Relaxed crystal structures

PuRuB2 (Pnma), relaxed in r2SCAN:
{"group": "Pnma", "cell": {"a": 5.786, "b": 5.368, "c": 6.436}, "sites": [["Pu", "4c", 0.0021, 0.25, 0.1567], ["Ru", "4c", 0.3075, 0.25, 0.815], ["B", "8d", 0.1263, 0.0885, 0.5365]]}

PuReB2 (Pnma), relaxed in r2SCAN:
{"group": "Pnma", "cell": {"a": 5.897, "b": 5.326, "c": 6.475}, "sites": [["Pu", "4c", 0.0058, 0.25, 0.157], ["Re", "4c", 0.1816, 0.25, 0.6897], ["B", "8d", 0.1302, 0.5787, 0.4635]]}
